Relaxed point defects in SiGe2N4 (P21/m)

Each is one defect in a periodic cell, named by the atoms that it adds and removes. Nearby atoms may have rearranged, and its site needn't be the most stable one. Unless it was free, the lattice is the bulk crystal's, which may come from another functional.

One Si vacancy (Ge32N64Si15), relaxed in r2SCAN:
111
Lattice="-3.978 -6.037 6.863 3.978 -6.037 -6.863 11.8162 18.1109 6.7949" pbc="T T T"
N 5.038 -3.783 -4.545
Ge 4.153 -2.268 -4.085
Ge 4.18 -5.277 -3.832
Ge 7.728 2.268 -2.775
N 1.546 -7.012 -2.303
N 3.878 -2.374 -2.252
N 6.825 0.759 -2.301
Si 2.268 -8.345 -1.676
N 1.383 -3.798 -1.635
Si 10.22 3.767 -1.626
Si 2.35 -2.225 -1.48
Ge 5.384 -2.273 -1.172
Ge 5.371 0.748 -1.173
N 1.429 -4.897 -0.929
N 5.344 -3.809 -0.197
N 5.409 2.261 -0.156
N 13.294 8.27 -0.187
N 5.409 -0.762 -0.148
N 2.353 -5.073 0.019
N 2.409 -8.3 0.078
N 2.482 0.775 0.14
N 10.384 6.789 0.08
N 2.509 -2.174 0.211
Ge 2.443 -6.766 1.039
Ge 10.43 5.282 1.111
Ge 10.424 8.304 1.102
Ge 2.566 -3.656 1.236
Ge 2.516 -0.668 1.235
Ge 2.493 2.296 1.152
Si 5.55 5.309 1.497
Si 5.589 -0.756 1.578
Si 5.573 2.271 1.564
Si 13.483 11.311 1.617
N 6.387 -2.28 1.974
N 6.376 0.763 2.005
N 6.36 3.803 1.962
N 6.382 6.782 1.972
N 3.932 5.346 2.14
N 14.323 12.828 2.076
N 1.035 -6.781 2.227
N 3.98 2.289 2.231
N 8.958 2.268 2.218
N 8.956 5.279 2.209
N 8.945 8.291 2.196
N 11.885 8.291 2.205
N 11.86 11.321 2.187
N 1.063 -3.766 2.263
N 4.027 -3.782 2.263
N 1.061 -0.729 2.348
N 4.009 -0.742 2.278
Ge 8.081 0.751 2.737
Ge 8.064 3.78 2.728
Ge 8.078 6.785 2.736
Ge 8.085 9.801 2.742
Ge 0.168 -5.276 2.786
Ge 0.161 -2.258 2.779
Ge 3.739 2.266 4.05
Ge 3.715 5.297 3.989
Ge 11.629 8.267 4.028
Ge 11.679 11.24 4.027
Ge 3.756 -0.749 4.096
N 10.697 9.752 4.513
N 10.723 12.753 4.526
N -0.079 -5.352 4.602
N -0.074 -2.31 4.583
N 2.876 -2.262 4.605
N 7.822 0.747 4.553
N 2.916 0.762 4.648
N 2.849 3.786 4.553
N 7.817 3.784 4.551
N 7.822 6.784 4.558
N 10.743 6.752 4.551
N 7.821 9.795 4.561
N 5.416 5.286 4.743
N -2.465 -3.869 4.812
N 5.455 -0.764 4.801
N 5.443 2.264 4.763
N 5.443 8.301 4.794
N -2.47 -6.842 4.859
Si 6.236 0.755 5.222
Si 6.219 3.777 5.205
Si 6.227 6.786 5.216
Si -1.674 -5.321 5.279
Ge 1.261 0.759 5.506
Ge 1.375 -2.272 5.67
Ge 9.268 3.767 5.685
Ge 9.285 6.764 5.675
Ge 9.287 9.77 5.665
Ge 9.281 12.79 5.658
N 1.333 -0.719 6.632
N 9.346 5.276 6.723
N 9.331 8.267 6.718
N 9.326 11.285 6.695
N 6.382 3.771 6.925
N 6.391 6.792 6.939
N 6.423 9.8 6.959
Ge 6.439 5.277 7.961
Ge 6.463 8.291 7.985
Si 1.622 2.247 8.393
Si 9.533 8.269 8.44
Si 9.497 11.304 8.414
Si 9.497 14.323 8.398
N 10.297 12.816 8.838
N 10.324 15.816 8.785
N 10.286 9.796 8.881
N 4.952 5.277 9.047
N 7.937 8.286 9.116
N 7.91 11.304 9.087
Ge 7.574 8.232 10.907
Ge 7.642 11.283 10.901
N 6.765 9.774 11.432
